Relaxed surfaces of AgPt3 (Pm-3m)

Miller indices refer to the conventional cell with roughly a = 4.0 Å. A slab's termination, or an adsorbate's site, needn't be the most stable one. Unless it was free, the lattice is the bulk crystal's, which may come from another functional.

A (111) slab (7 Ag and 21 Pt atoms), relaxed in r2SCAN+rVV10:
28
Lattice="5.5868 0 0 2.7934 4.8383 0 0 0 28.0848" pbc="T T F"
Ag 0 0 6.971
Pt 2.793 0.005 7.256
Pt 1.401 2.417 7.256
Pt 4.186 2.417 7.256
Pt 1.376 0.795 9.485
Pt 4.211 0.795 9.485
Pt 2.793 3.249 9.485
Ag 5.587 3.226 9.504
Ag 2.793 1.613 11.759
Pt 5.587 1.613 11.762
Pt 4.19 4.032 11.762
Pt 6.983 4.032 11.762
Ag 0 0 14.042
Pt 2.793 0 14.042
Pt 1.397 2.419 14.042
Pt 4.19 2.419 14.042
Pt 1.397 0.807 16.323
Pt 4.19 0.807 16.323
Pt 2.793 3.225 16.323
Ag 5.587 3.226 16.326
Ag 2.793 1.613 18.581
Pt 5.587 1.589 18.6
Pt 4.17 4.044 18.6
Pt 7.004 4.044 18.6
Pt 4.194 2.421 20.829
Pt 6.98 2.421 20.829
Pt 5.587 4.834 20.829
Ag 0 0 21.114

A (110) slab (12 Ag and 36 Pt atoms), relaxed in r2SCAN+rVV10:
48
Lattice="5.5868 0 0 0 7.9009 0 0 0 31.1604" pbc="T T F"
Pt 1.409 5.926 7.478
Pt 4.178 5.926 7.478
Ag 0 0.237 8.294
Ag 0 3.713 8.294
Pt 2.793 0.018 8.647
Pt 2.793 3.932 8.647
Pt 1.414 1.975 9.89
Pt 4.173 1.975 9.89
Pt 1.355 5.926 10.084
Pt 4.232 5.926 10.084
Pt 0 0.049 11.329
Pt 0 3.902 11.329
Ag 2.793 0.033 11.406
Ag 2.793 3.918 11.406
Pt 1.386 1.975 12.78
Pt 4.201 1.975 12.78
Pt 1.395 5.926 12.786
Pt 4.192 5.926 12.786
Ag 0 -0.001 14.168
Pt 2.793 0.01 14.188
Pt 2.793 3.941 14.188
Ag 0 3.951 14.168
Pt 1.393 1.975 15.59
Pt 4.194 1.975 15.59
Pt 1.401 5.926 15.57
Pt 4.186 5.926 15.57
Ag 2.793 0.001 16.992
Ag 2.793 3.95 16.992
Pt 0 3.96 16.972
Pt 0 7.891 16.972
Pt 1.398 1.975 18.375
Pt 4.189 1.975 18.375
Pt 1.408 5.926 18.38
Pt 4.179 5.926 18.38
Ag 0 3.983 19.755
Pt 2.793 3.999 19.832
Ag 0 7.868 19.755
Pt 2.793 7.852 19.832
Pt 1.438 1.975 21.076
Pt 4.148 1.975 21.076
Pt 1.38 5.926 21.27
Pt 4.207 5.926 21.27
Pt 0 3.968 22.513
Pt 0 7.883 22.513
Ag 2.793 4.188 22.866
Ag 2.793 7.664 22.866
Pt 1.385 1.975 23.682
Pt 4.202 1.975 23.682

A (221) slab (16 Ag and 48 Pt atoms), relaxed in r2SCAN+rVV10:
64
Lattice="5.5868 0 0 0 16.7604 0 0 0 24.9346" pbc="T T F"
Pt 1.361 1.193 7.409
Pt 4.226 1.193 7.409
Ag 2.793 15.624 7.618
Ag 0 7.538 7.775
Pt 0 15.676 7.928
Pt 2.793 7.406 8.034
Pt 1.369 5.221 8.606
Pt 4.218 5.221 8.606
Pt 1.402 13.455 8.579
Pt 4.184 13.455 8.579
Ag 0 11.099 8.867
Ag 2.793 2.897 9.009
Pt 0 2.927 9.068
Pt 2.793 11.204 9.196
Pt 1.402 8.906 9.785
Pt 4.185 8.906 9.785
Pt 1.414 0.44 9.88
Pt 4.172 0.44 9.88
Ag 0 14.851 10.531
Pt 2.793 14.886 10.504
Pt 0 6.615 10.562
Ag 2.793 6.557 10.603
Pt 1.397 4.206 11.168
Pt 4.189 4.206 11.168
Pt 1.38 12.537 11.171
Pt 4.207 12.537 11.171
Pt 2.793 1.904 11.74
Pt 0 10.253 11.743
Ag 0 1.888 11.761
Ag 2.793 10.226 11.804
Pt 1.391 16.286 12.426
Pt 4.196 16.286 12.426
Pt 1.391 7.924 12.509
Pt 4.196 7.924 12.509
Ag 2.793 13.984 13.131
Pt 2.793 5.545 13.194
Ag 0 5.561 13.173
Pt 0 13.956 13.191
Pt 1.397 3.243 13.766
Pt 4.189 3.243 13.766
Pt 1.38 11.672 13.764
Pt 4.207 11.672 13.764
Ag 2.793 0.892 14.331
Pt 0 0.834 14.372
Pt 2.793 9.324 14.43
Ag 0 9.359 14.404
Pt 1.414 7.009 15.055
Pt 4.172 7.009 15.055
Pt 1.402 15.304 15.15
Pt 4.185 15.304 15.15
Pt 2.793 13.005 15.739
Pt 0 4.522 15.867
Ag 2.793 4.552 15.925
Ag 0 13.111 16.067
Pt 1.369 2.228 16.329
Pt 4.218 2.228 16.329
Pt 1.402 10.755 16.356
Pt 4.184 10.755 16.356
Pt 2.793 0.043 16.9
Pt 0 8.533 17.006
Ag 0 16.671 17.159
Ag 2.793 8.586 17.316
Pt 1.361 6.256 17.526
Pt 4.226 6.256 17.526

A (211) slab (7 Ag and 21 Pt atoms), relaxed in r2SCAN+rVV10 with the first 12 atoms held:
28
Lattice="5.5868 0 0 0 6.8424 0 0 0 24.883" pbc="T T F"
Pt 1.397 2.281 10.426
Pt 4.19 2.281 10.426
Ag 0 4.562 11.232
Pt 2.793 4.562 11.232
Pt 1.397 0 12.038
Pt 4.19 0 12.038
Pt 0 2.281 12.845
Ag 2.793 2.281 12.845
Pt 1.397 4.562 13.651
Pt 4.19 4.562 13.651
Ag 0 0 14.457
Pt 2.793 0 14.457
Pt 1.385 0.053 7.39
Pt 4.202 0.053 7.39
Ag 0 2.402 7.763
Pt 2.793 2.299 8.069
Pt 1.411 4.55 8.747
Pt 4.176 4.55 8.747
Pt 0 0.011 9.677
Ag 2.793 6.814 9.688
Pt 1.381 2.336 15.23
Pt 4.205 2.336 15.23
Pt 0 4.594 16.09
Ag 2.793 4.501 16.356
Pt 1.37 6.771 16.832
Pt 4.217 6.771 16.832
Pt 2.793 2.012 17.506
Ag 0 2.264 17.702
